Relaxed structures: Bi2SeO6

In Bi2SeO6, every Bi atom was replaced by As or Sb. Each began in the structure of Bi2SeO6, and the atoms and the lattice relaxed within its symmetry.

Bi2SeO6 (Ccce), relaxed in PBEsol (VASP):
{"group": "Ccce", "origin": 2, "cell": {"a": 5.704, "b": 15.24, "c": 5.72}, "sites": [["Bi", "8f", 0, 0.0791, 0.25], ["O", "8h", 0.25, 0, 0.0096], ["O", "16i", 0.1593, 0.1793, 0.9087], ["Se", "4b", 0, 0.25, 0.75]]}

As2SeO6 (Ccce), unstable to distortion according to a learned potential, relaxed in r2SCAN (VASP) (doubtful: it relaxed to a cell whose proportions differ from the given one's by over 8%):
{"group": "Ccce", "origin": 2, "cell": {"a": 5.235, "b": 14.152, "c": 6.082}, "sites": [["As", "8f", 0, 0.0813, 0.25], ["O", "8h", 0.25, 0, 0.1488], ["O", "16i", 0.1683, 0.1748, 0.9038], ["Se", "4b", 0, 0.25, 0.75]]}

Sb2SeO6 (Ccce), unstable to distortion according to a learned potential, relaxed in r2SCAN (VASP):
{"group": "Ccce", "origin": 2, "cell": {"a": 5.586, "b": 15.034, "c": 5.619}, "sites": [["O", "8h", 0.25, 0, 0.0243], ["O", "16i", 0.1604, 0.1781, 0.9095], ["Sb", "8f", 0, 0.0774, 0.25], ["Se", "4b", 0, 0.25, 0.75]]}
